Relaxed structures from a DFT study of an O vacancy near the interface of amorphous Al2O3 on amorphous InGaZnO4

They can include metastable forms and reference structures, such as a clean host or a free molecule. Learned potentials proposed many of the starting structures, and made any amorphous part.

A reaction's end (Al52Ga20H2In20O157Zn20, charge +2), relaxed in r2SCAN:
271
Lattice="11 0 0 0 11 0 0 0 25.6374" pbc="T T T"
O 0.344 9.957 0.287
Ga 8.387 3.825 0.377
In 2.644 3.962 0.513
Zn 3.617 0.51 0.725
O 5.812 7.232 0.766
Zn 7.319 0.255 0.857
In 9.52 8.995 0.993
Ga 5.756 5.297 1.139
O 9.087 5.37 1.149
In 0.048 6.147 1.109
In 3.635 7.526 1.107
O 5.921 3.207 1.175
O 1.443 7.751 1.155
O 3.906 5.419 1.31
O 3.131 2.192 1.628
O 9.138 2.674 1.609
O 3.395 9.772 1.591
Zn 0.039 2.938 1.668
O 0.452 1.015 1.773
Zn 1.53 9.662 1.929
O 1.028 4.499 2.138
O 5.891 0.248 2.277
O 8.785 10.612 2.289
O 9.699 7.559 2.514
Ga 5.82 2.075 2.566
O 6.449 5.517 2.901
Ga 10.345 0.302 3.049
Zn 8.518 5.842 3.014
O 4.323 7.671 3.119
Ga 2.845 2.02 3.428
Zn 8.863 2.878 3.529
O 0.375 9.744 3.491
In 4.3 9.846 3.515
O 1.086 6.717 3.697
O 7.2 2.035 3.788
O 4.614 2.639 3.882
Zn 5.02 4.662 4.005
Ga 1.367 4.872 3.963
Ga 10.768 7.976 3.981
O 2.891 0.324 4.068
In 7.39 10.917 4.16
O 1.587 2.989 4.304
O 9.4 4.533 4.28
Zn 2.905 7.094 4.316
In 6.062 7.295 4.317
O 6.068 9.363 4.441
O 10.07 1.437 4.458
O 3.227 5.152 4.565
O 7.971 6.871 4.988
Zn 1.611 10.2 5.035
O 2.967 8.837 5.124
Ga 5.669 2.398 5.538
O 6.19 4.184 5.54
O 8.798 10.053 5.45
Zn 0.099 2.975 5.639
O 10.668 8.117 5.773
O 6.54 0.863 5.932
O 0.863 4.913 5.88
In 8.296 4.958 5.985
O 5.051 6.812 6.129
In 2.775 4.058 6.41
In 9.767 0.552 6.49
O 4.092 2.322 6.59
In 8.683 8.24 6.616
Zn 0.288 6.523 6.746
O 0.827 10.753 6.716
O 9.673 2.65 6.984
In 3.873 8.288 6.952
Zn 2.688 0.927 7.131
O 1.452 2.53 7.153
O 4.116 10.393 7.319
Zn 5.641 5.394 7.398
O 9.408 6.285 7.39
O 1.748 7.672 7.594
In 6.319 10.821 7.687
O 7.406 4.447 7.81
O 7.015 8.807 7.788
Ga 0.797 9.279 7.866
O 3.985 4.508 8.046
O 8.406 0.419 8.128
In 8.05 2.558 8.502
O 10.083 9.017 8.544
O 6.038 1.878 8.634
Ga 4.373 2.709 8.568
In 0.223 3.042 8.787
Zn 8.526 5.514 9.034
O 3.285 1.167 9.122
O 4.17 8.321 9.065
Ga 3.84 10.215 9.23
O 5.893 6.108 9.287
O 1.915 9.749 9.333
O 10.912 1.093 9.476
O 9.426 3.806 9.63
Zn 2.22 7.593 9.573
In 6.281 8.144 9.655
O 5.661 10.401 9.827
O 1.689 3.861 9.991
In 9.305 10.954 9.997
Zn 1.593 0.498 10.105
Ga 9.958 7.888 10.068
O 8.285 7.067 10.212
Ga 4.654 5.276 10.341
O 0.447 6.894 10.321
O 4.517 3.404 10.394
Zn 6.063 1.297 10.569
O 8.016 1.538 10.567
O 3.156 6.395 10.767
Ga 2.86 2.967 11.197
O 9.719 9.356 11.232
In 1.181 5.298 11.551
O 2.152 1.355 11.694
In 9.168 2.875 11.69
O 3.351 9.372 11.819
Zn 7.482 6.275 11.946
O 5.389 5.928 12.026
Ga 4.177 7.511 11.965
O 5.853 8.484 11.953
O 10.962 3.628 12.239
O 5.169 1.235 12.257
O 8.075 4.532 12.381
Zn 4.979 10.335 12.359
O 2.799 4.195 12.541
O 10.072 1.061 12.697
Ga 0.893 1.249 13.011
Ga 9.757 8.922 13.02
O 8.258 7.739 13.201
O 0.518 8.288 13.345
Ga 2.257 9.146 13.314
Zn 4.304 4.889 13.415
O 3.218 7.377 13.51
O 0.567 5.601 13.572
Ga 5.859 2.048 13.718
Ga 6.641 8.434 13.745
O 7.716 2.182 13.757
O 1.455 10.742 13.933
Al 0.068 3.978 14.028
Al 7.715 4.045 14.036
O 5.821 3.857 14.057
O 6.211 10.185 14.072
O 0.94 2.455 14.349
O 9.448 9.962 14.488
Al 0.638 6.981 14.554
In 9.29 1.107 14.714
O 9.418 3.788 14.797
O 7.431 5.544 15.056
O 3.045 9.235 15.145
O 5.706 7.592 15.224
Al 3.58 7.503 15.321
O 5.292 1.452 15.436
O 4.057 5.69 15.361
O 10.169 7.25 15.472
O 1.905 6.781 15.729
Al 1.854 10.426 15.671
Al 6.184 10.933 15.668
Al 5.768 5.651 15.8
O 3.038 3.396 15.918
Al 9.775 8.973 15.899
O 0.63 4.273 15.978
Al 8.643 6.5 15.966
Al 1.383 2.508 16.091
Al 2.368 5.049 16.09
O 7.849 0.331 16.177
O 8.176 8.244 16.337
O 2.217 0.972 16.352
O 0.354 9.64 16.419
O 10.509 1.913 16.528
Al 4.552 2.733 16.489
Al 9.846 3.657 16.616
O 5.699 4.084 16.831
O 5.512 9.757 16.805
Al 6.492 8.206 16.9
O 8.101 2.893 17.211
O 8.969 5.23 17.172
O 3.872 7.665 17.285
O 6.616 6.377 17.365
Al 7.287 4.409 17.569
Al 7.979 1.217 17.691
Al 4.12 9.319 17.791
O 2.622 10.12 17.773
O 2.306 5.256 17.875
O 4.255 1.878 18.054
O 1.527 2.595 18.067
Al 0.859 9.545 18.137
Al 2.545 1.032 18.194
Al 2.652 6.896 18.337
O 10.386 3.67 18.468
O 6.582 0.587 18.582
Al 10.855 1.86 18.602
O 1.235 7.882 18.674
O 6.751 8.505 18.688
O 0.747 0.216 18.783
O 9.293 0.941 18.812
Al 1.183 4.251 18.835
O 10.168 9.139 18.835
Al 7.21 6.797 19.117
O 7.464 4.779 19.304
Al 9.408 5.002 19.32
Al 5.373 1.632 19.401
O 8.96 6.796 19.379
Al 10.61 7.506 19.541
O 0.207 5.708 19.648
O 4.518 9.391 19.579
Al 6.373 9.999 19.694
Al 9.517 10.477 19.762
O 3.501 6.72 19.882
O 2.903 0.866 20.047
O 0.426 2.005 20.391
O 2.113 4.086 20.387
O 5.998 6.441 20.371
O 6.101 2.86 20.495
O 7.974 10.224 20.501
Al 1.136 0.305 20.591
Al 4.823 7.783 20.669
O 5.468 0.437 20.754
Al 6.217 4.694 20.818
O 2.029 9.692 20.885
Al 3.729 10.523 20.908
O 9.595 4.481 20.99
Al 3.02 5.462 21.027
O 10.481 10.588 21.199
O 10.837 7.676 21.354
O 6.121 8.838 21.395
Al 1.456 2.843 21.512
Al 0.066 5.509 21.59
O 4.482 4.678 21.691
Al 1.701 8.159 21.76
Al 6.621 1.685 21.874
O 1.754 6.298 21.956
O 3.615 8.13 22.011
Al 7.482 9.647 22.059
O 1.234 0.717 22.441
O 8.276 2.324 22.351
O 7.197 4.907 22.384
Al 8.833 4.164 22.495
O 2.882 2.539 22.595
O 0.542 3.909 22.575
O 3.924 10.88 22.741
O 6.921 0.09 22.941
Al 10.925 10.609 22.871
Al 4.275 3.497 22.995
O 9.922 5.887 23.022
O 8.838 8.966 23.08
O 5.695 2.464 23.176
Al 10.184 7.63 23.17
O 0.694 8.957 23.295
Al 2.674 0.95 23.361
Al 4.172 7.906 23.64
Al 6.607 5.758 23.804
O 5.073 6.455 23.77
Al 5.364 10.793 23.777
Al 8.8 1.778 23.949
H 8.574 9.202 24.012
O 10.123 0.581 24.179
O 9.383 3.562 24.249
O 5.42 9.087 24.241
Al 0.199 3.975 24.281
H 7.516 7.139 24.267
O 2.852 8.102 24.75
O 4.191 3.552 24.754
O 2.203 0.51 24.959
O 10.428 7.672 25.04
Al 5.751 2.548 25.076
Al 1.123 8.477 25.093
O 5.157 0.808 25.192
O 7.565 1.865 25.219
O 6.857 4.71 25.207
O 1.115 5.175 25.16
Al 6.578 8.201 25.227
O 0.658 2.615 25.34
Al 0.553 0.802 25.587
O 7.779 9.441 25.586

A reaction's end (Al52Ga20H2In20O157Zn20, charge +2), relaxed in r2SCAN:
271
Lattice="11 0 0 0 11 0 0 0 25.6374" pbc="T T T"
O 7.54 9.274 0.03
O 0.226 9.908 0.16
In 2.488 3.916 0.6
Zn 3.588 0.541 0.739
Ga 8.177 3.446 0.774
O 5.619 7.239 0.756
In 9.388 8.97 0.859
Zn 6.822 10.837 0.929
In 10.854 6.087 1.02
O 8.786 5.146 1.098
Ga 5.62 5.361 1.071
O 1.329 7.729 1.131
In 3.474 7.522 1.166
O 6.159 3.273 1.277
O 3.778 5.378 1.321
O 0.417 0.871 1.724
O 3.124 2.178 1.738
O 3.269 9.817 1.659
Zn 0.071 2.817 1.763
Zn 1.377 9.735 1.839
O 9.203 2.426 1.879
O 0.864 4.512 2.122
O 8.61 10.492 2.283
O 9.607 7.431 2.381
O 5.686 0.25 2.452
Ga 5.747 2.092 2.619
O 6.315 5.575 2.869
Ga 10.156 0.281 2.95
Zn 8.361 5.791 2.981
O 4.202 7.676 3.154
O 0.223 9.701 3.423
Ga 2.791 2 3.528
In 4.125 9.852 3.607
O 1.012 6.69 3.699
O 7.124 2.033 3.844
Zn 8.85 2.813 3.764
O 4.556 2.675 3.926
Ga 10.655 7.918 3.873
Zn 4.937 4.696 4.001
Ga 1.249 4.857 3.965
O 1.39 2.96 4.184
In 7.275 10.892 4.212
O 2.799 0.367 4.314
O 9.319 4.57 4.264
In 5.966 7.317 4.316
Zn 2.806 7.067 4.359
O 10.015 1.318 4.47
O 5.912 9.374 4.532
O 3.127 5.11 4.572
O 7.879 6.896 4.972
Zn 1.392 10.119 5.001
O 2.823 8.82 5.153
O 6.152 4.242 5.526
O 8.676 10.033 5.489
Ga 5.674 2.442 5.552
Zn 0.124 2.904 5.684
O 10.576 8.089 5.676
O 0.814 4.895 5.909
O 6.526 0.905 5.989
In 8.248 5.01 5.979
O 4.944 6.793 6.119
In 9.713 0.503 6.497
In 2.752 4.13 6.481
O 4.096 2.39 6.606
In 8.629 8.23 6.604
Zn 0.242 6.555 6.702
O 0.75 10.733 6.726
In 3.816 8.305 6.947
Zn 2.734 0.917 7.021
O 9.68 2.609 6.981
O 1.482 2.519 7.145
O 4.103 10.395 7.309
Zn 5.62 5.407 7.388
O 9.363 6.305 7.382
O 1.688 7.685 7.597
In 6.306 10.817 7.709
O 7.389 4.43 7.797
O 6.978 8.8 7.796
Ga 0.769 9.302 7.911
O 3.977 4.536 8.107
O 8.386 0.41 8.158
In 8.046 2.551 8.501
Ga 4.359 2.703 8.579
O 10.053 9.023 8.566
O 6.03 1.883 8.653
In 0.221 3.033 8.776
Zn 8.499 5.512 9.028
O 3.274 1.164 9.093
O 4.145 8.328 9.054
Ga 3.822 10.226 9.229
O 5.895 6.114 9.268
O 1.902 9.758 9.354
O 10.894 1.107 9.505
O 9.424 3.811 9.612
Zn 2.204 7.605 9.574
In 6.262 8.146 9.657
O 5.64 10.404 9.842
O 1.696 3.863 9.969
In 9.296 10.952 10.02
Zn 1.596 0.532 10.081
Ga 9.939 7.888 10.082
O 8.273 7.059 10.217
Ga 4.635 5.272 10.296
O 0.436 6.904 10.319
O 4.517 3.397 10.404
Zn 6.06 1.321 10.575
O 8.017 1.546 10.582
O 3.151 6.399 10.754
Ga 2.855 2.98 11.202
O 9.699 9.351 11.254
In 1.187 5.312 11.526
O 2.173 1.357 11.682
In 9.194 2.879 11.679
O 3.379 9.365 11.802
Zn 7.479 6.269 11.937
O 5.878 8.475 11.95
O 5.391 5.923 11.993
Ga 4.191 7.503 11.953
O 10.995 3.626 12.21
O 5.178 1.234 12.263
Zn 5.008 10.332 12.331
O 8.101 4.536 12.376
O 2.8 4.216 12.537
O 10.096 1.07 12.705
Ga 0.92 1.248 13.004
Ga 9.781 8.922 13.042
O 8.285 7.724 13.229
O 0.556 8.302 13.323
Ga 2.294 9.155 13.302
Zn 4.327 4.884 13.396
O 0.566 5.618 13.545
O 3.245 7.386 13.507
Ga 5.879 2.053 13.711
Ga 6.668 8.44 13.736
O 7.735 2.179 13.76
O 1.505 10.751 13.923
O 5.847 3.864 14.037
Al 0.116 3.98 13.995
Al 7.748 4.034 14.026
O 6.234 10.186 14.063
O 1.011 2.473 14.321
Al 0.682 6.994 14.528
O 9.493 9.972 14.508
In 9.315 1.118 14.72
O 9.47 3.774 14.759
O 7.465 5.52 15.073
O 3.096 9.245 15.143
O 5.746 7.593 15.226
Al 3.603 7.511 15.321
O 5.318 1.46 15.43
O 4.088 5.705 15.354
O 10.223 7.284 15.453
O 1.937 6.789 15.71
Al 1.905 10.44 15.656
Al 6.205 10.939 15.656
Al 5.792 5.671 15.792
O 3.078 3.414 15.907
Al 8.703 6.519 15.913
Al 9.831 8.994 15.929
O 0.681 4.283 15.958
Al 1.437 2.516 16.069
Al 2.405 5.067 16.087
O 7.865 0.329 16.177
O 8.221 8.247 16.331
O 2.256 0.98 16.353
O 0.426 9.652 16.41
O 10.586 1.921 16.503
Al 4.586 2.748 16.478
Al 9.925 3.664 16.577
O 5.745 4.096 16.812
O 5.548 9.765 16.805
Al 6.535 8.224 16.882
O 8.169 2.896 17.116
O 9.056 5.243 17.102
O 3.918 7.662 17.321
Al 7.381 4.427 17.441
O 6.667 6.389 17.364
Al 7.983 1.247 17.673
Al 4.169 9.322 17.809
O 2.68 10.133 17.788
O 2.371 5.273 17.873
O 4.259 1.897 18.03
O 1.583 2.61 18.081
Al 0.924 9.561 18.131
Al 2.569 1.031 18.203
O 10.446 3.667 18.444
Al 2.734 6.885 18.41
O 6.585 0.657 18.595
Al 10.9 1.863 18.58
O 9.328 0.948 18.749
O 1.306 7.892 18.685
O 6.792 8.536 18.685
O 10.188 9.131 18.731
O 0.797 0.232 18.788
Al 1.287 4.257 18.851
Al 7.276 6.851 19.065
O 7.608 4.696 19.187
Al 9.501 4.987 19.283
O 9.017 6.777 19.311
Al 5.322 1.656 19.401
Al 10.657 7.513 19.476
O 0.276 5.683 19.64
O 4.57 9.395 19.604
Al 6.401 10.03 19.731
Al 9.507 10.461 19.676
O 3.589 6.672 19.962
O 2.944 0.882 20.052
O 6.072 6.367 20.321
O 0.467 2.033 20.406
O 2.298 4.136 20.418
O 5.952 2.95 20.501
O 7.985 10.3 20.488
Al 1.111 0.295 20.648
Al 6.549 4.639 20.604
Al 4.917 7.789 20.691
O 5.477 0.478 20.77
O 2.072 9.696 20.88
Al 3.743 10.539 20.915
O 9.579 4.522 20.981
O 10.482 10.565 21.082
Al 3.042 5.543 21.223
O 10.85 7.675 21.259
O 6.219 8.846 21.399
Al 1.454 2.955 21.465
Al 0.036 5.622 21.581
Al 1.658 8.196 21.766
Al 6.563 1.697 21.876
O 1.724 6.377 21.998
O 3.667 8.12 22.01
Al 7.593 9.699 22.1
O 8.162 2.393 22.283
O 7.113 4.896 22.289
O 4.336 4.91 22.421
O 1.07 0.502 22.521
O 0.633 4.056 22.541
Al 8.817 4.344 22.527
O 2.736 2.398 22.566
Al 10.603 10.453 22.837
O 3.904 10.894 22.77
O 9.796 5.999 22.926
O 9.06 9.17 22.939
O 6.91 0.129 22.951
Al 10.102 7.72 23.117
O 5.522 2.325 23.204
Al 4.053 3.3 23.167
O 0.67 8.855 23.27
Al 2.512 0.804 23.353
Al 5.858 5.457 23.389
O 5.639 7.138 23.728
Al 4.161 8.226 23.652
Al 5.368 0.029 23.833
Al 8.795 1.92 23.866
O 9.467 3.605 24.064
O 10.023 0.643 24.159
Al 0.204 3.927 24.241
O 5.204 9.397 24.481
H 7.985 6.87 24.612
O 2.816 8.027 24.732
O 3.952 3.231 24.897
O 6.134 4.647 24.922
O 2.181 0.473 25.005
O 10.343 7.598 25.027
O 7.59 2.183 25.147
Al 5.767 2.717 25.114
Al 6.315 8.152 25.119
Al 1.054 8.394 25.055
O 1.034 5.161 25.155
H 7.941 6.456 25.243
O 5.341 0.884 25.407
O 0.631 2.589 25.358
Al 0.459 0.757 25.498

A reaction's end (Al52Ga20H2In20O157Zn20, charge +2), relaxed in HSE06:
271
Lattice="11 0 0 0 11 0 0 0 25.6374" pbc="T T T"
Ga 8.412 3.757 0.13
O 0.266 9.887 0.24
O 7.555 9.129 0.318
In 2.669 3.942 0.542
Zn 3.64 0.46 0.736
O 5.667 7.146 0.701
O 9.085 5.349 0.916
In 9.484 8.853 0.876
In 0.054 6.066 1.025
Ga 5.704 5.264 1.126
In 3.59 7.5 1.138
O 1.413 7.682 1.101
O 5.826 3.224 1.181
O 3.85 5.387 1.414
O 9.097 2.731 1.522
O 3.014 2.165 1.613
Zn 10.999 2.87 1.595
O 3.304 9.673 1.601
O 0.373 0.934 1.716
Zn 6.907 10.131 1.842
Zn 1.449 9.625 1.869
O 5.376 0.251 2.121
O 0.956 4.447 2.139
O 9.75 7.424 2.445
Ga 5.773 1.991 2.482
O 8.802 10.344 2.486
Zn 8.515 5.689 2.763
O 6.454 5.556 2.88
Ga 10.329 0.228 3.022
O 4.378 7.7 3.156
Ga 2.843 1.967 3.417
Zn 8.758 2.804 3.412
O 0.384 9.679 3.491
In 4.286 9.858 3.505
O 7.13 1.826 3.709
O 1.182 6.68 3.713
O 4.61 2.601 3.845
Ga 1.355 4.816 3.944
Ga 10.801 7.876 3.908
O 6.385 9.467 3.866
Zn 5.023 4.637 3.978
O 2.884 0.294 4.128
O 9.213 4.497 4.181
In 6.158 7.366 4.235
O 1.582 2.915 4.312
O 9.904 1.382 4.365
Zn 2.989 7.05 4.365
O 3.218 5.087 4.574
In 7.745 10.992 4.553
Zn 1.6 10.078 5.008
O 7.95 6.973 5.111
O 3.073 8.821 5.173
Ga 5.645 2.321 5.487
O 6.177 4.106 5.505
Zn 0.024 2.685 5.58
O 10.71 8.04 5.705
O 0.779 4.781 5.82
In 8.231 5.016 5.895
O 8.929 10.136 5.962
O 6.568 0.856 6.066
O 5.13 6.822 6.062
In 2.701 3.921 6.319
O 4.071 2.225 6.537
Zn 0.318 6.436 6.648
In 8.771 8.184 6.716
O 0.998 10.627 6.782
In 3.974 8.232 6.986
Zn 2.741 0.809 7.08
O 1.423 2.426 7.137
O 9.705 2.429 7.113
In 9.976 0.328 7.281
Zn 5.606 5.318 7.332
O 9.453 6.225 7.357
O 4.243 10.314 7.385
O 1.86 7.521 7.579
O 7.439 4.436 7.742
O 7.029 8.788 7.841
Ga 0.939 9.104 7.845
O 3.933 4.435 7.928
In 6.383 10.814 7.853
O 10.202 8.911 8.448
In 8.017 2.571 8.516
Ga 4.319 2.675 8.491
O 8.331 0.378 8.598
O 6.007 1.908 8.638
In 0.216 3.026 8.739
Zn 8.55 5.529 8.971
O 3.267 1.131 9.075
O 4.229 8.259 9.103
O 10.85 0.974 9.329
O 5.888 6.023 9.263
O 1.974 9.666 9.344
Ga 3.866 10.152 9.267
O 9.448 3.834 9.605
Zn 2.247 7.508 9.581
In 6.309 8.053 9.636
Zn 1.581 0.466 9.982
O 1.606 3.873 9.997
O 5.601 10.435 9.98
Ga 9.975 7.963 10.062
O 8.311 7.079 10.194
O 4.456 3.378 10.35
Ga 4.672 5.241 10.369
O 0.444 6.936 10.382
In 9.277 0.276 10.566
Zn 5.943 1.482 10.578
O 7.882 1.841 10.716
O 3.166 6.347 10.795
Ga 2.8 2.979 11.161
O 9.703 9.381 11.27
O 2.049 1.371 11.59
In 1.182 5.324 11.579
In 9.121 3.163 11.669
O 3.407 9.326 11.813
O 5.38 5.892 12.031
Zn 7.475 6.403 11.976
Ga 4.2 7.483 11.983
O 5.913 8.408 11.989
Zn 5.082 10.318 12.196
O 5.16 1.238 12.295
O 10.944 3.669 12.286
O 10.043 1.032 12.486
O 2.779 4.164 12.542
O 8.071 4.695 12.494
Ga 0.851 1.236 12.944
Ga 9.79 8.938 13.063
O 8.287 7.799 13.27
Ga 2.3 9.146 13.29
Zn 4.3 4.849 13.436
O 0.542 8.309 13.371
O 3.234 7.374 13.523
O 0.577 5.622 13.598
Ga 5.923 2.029 13.712
O 7.782 2.232 13.797
Ga 6.66 8.476 13.8
O 1.477 10.757 13.862
O 5.834 3.834 14.062
Al 0.038 4.014 14.074
Al 7.696 4.098 14.106
O 6.272 10.227 14.08
O 0.722 2.365 14.355
O 9.516 10.04 14.518
Al 0.655 7.007 14.575
In 9.306 1.159 14.765
O 9.398 3.867 14.859
O 7.418 5.594 15.112
O 3.051 9.258 15.112
Al 3.586 7.533 15.329
O 5.727 7.633 15.266
O 5.325 1.476 15.41
O 4.077 5.723 15.373
O 10.189 7.292 15.498
Al 1.86 10.452 15.605
O 1.922 6.802 15.742
Al 6.201 10.962 15.679
O 3.028 3.417 15.814
O 0.649 4.281 15.949
Al 5.772 5.746 15.861
Al 9.81 9.018 15.936
Al 8.662 6.535 15.989
Al 1.364 2.529 16.062
Al 2.385 5.071 16.076
O 7.845 0.389 16.223
O 2.179 0.992 16.299
Al 4.582 2.807 16.394
O 8.205 8.284 16.354
O 0.405 9.678 16.405
O 10.499 1.956 16.566
Al 9.82 3.684 16.663
O 5.709 4.156 16.821
O 5.546 9.782 16.819
Al 6.533 8.254 16.943
O 8.977 5.27 17.208
O 8.094 2.934 17.261
O 3.895 7.707 17.285
O 6.634 6.43 17.418
Al 7.283 4.454 17.598
O 2.684 10.165 17.749
Al 7.902 1.263 17.757
Al 4.169 9.351 17.824
O 4.246 1.948 17.894
O 2.319 5.286 17.861
O 1.547 2.631 18.028
Al 2.595 1.067 18.111
Al 0.928 9.595 18.118
Al 2.686 6.925 18.33
O 10.405 3.696 18.496
O 6.488 0.627 18.635
Al 10.883 1.871 18.561
O 1.277 7.924 18.654
O 6.794 8.548 18.728
O 10.192 9.173 18.737
O 0.848 0.269 18.793
O 9.305 0.957 18.78
Al 1.207 4.27 18.818
Al 7.244 6.839 19.158
O 7.481 4.802 19.338
Al 5.085 1.583 19.416
Al 9.419 5.028 19.365
O 8.992 6.826 19.417
Al 10.649 7.556 19.503
O 4.582 9.418 19.615
O 0.212 5.73 19.655
Al 9.493 10.47 19.694
Al 6.406 10.048 19.752
O 3.3 0.949 19.896
O 3.551 6.769 19.869
O 0.537 2.04 20.374
O 5.924 2.906 20.397
O 2.159 4.146 20.361
O 6.02 6.468 20.395
O 7.994 10.277 20.512
Al 1.06 0.32 20.643
Al 4.889 7.834 20.701
Al 6.157 4.707 20.79
O 2.097 9.822 20.833
O 5.57 0.436 20.863
Al 3.791 10.547 20.933
O 9.62 4.481 21.05
Al 3.038 5.537 21.019
O 10.477 10.636 21.088
O 10.951 7.834 21.244
Al 1.501 2.925 21.494
O 6.201 8.87 21.459
Al 0.138 5.537 21.555
Al 6.493 1.762 21.719
O 4.454 4.745 21.748
Al 1.735 8.254 21.706
O 1.777 6.378 21.914
O 3.635 8.212 21.981
Al 7.615 9.654 22.109
O 8.205 2.14 22.224
O 7.186 4.799 22.322
Al 8.711 3.84 22.365
O 1.122 0.654 22.485
O 0.634 4.017 22.546
O 2.842 2.471 22.581
O 3.914 10.892 22.745
Al 10.69 10.543 22.824
O 10.003 6.22 22.856
O 9.115 9.235 22.909
Al 4.217 3.473 22.966
O 7.047 0.069 23.134
O 5.635 2.458 23.075
Al 10.264 7.928 23.074
O 0.781 9.003 23.25
Al 2.585 0.874 23.379
H 9.766 5.708 23.641
Al 4.184 8.048 23.625
Al 6.675 5.726 23.736
O 5.338 6.765 23.704
Al 8.341 1.225 23.805
Al 5.361 10.883 23.817
O 9.421 3.965 24.035
O 9.95 0.531 24.144
Al 0.219 3.851 24.234
H 7.675 7.064 24.246
O 5.377 9.204 24.316
O 4.176 3.669 24.697
O 2.854 8.041 24.722
O 10.467 7.644 24.941
O 2.144 0.444 24.983
O 7.538 2.194 24.987
Al 5.744 2.655 25.046
O 5.04 0.979 25.104
O 1.131 5.038 25.14
Al 6.468 8.03 25.097
Al 1.138 8.446 25.052
O 6.748 4.711 25.159
O 0.515 2.495 25.262
Al 0.449 0.717 25.527
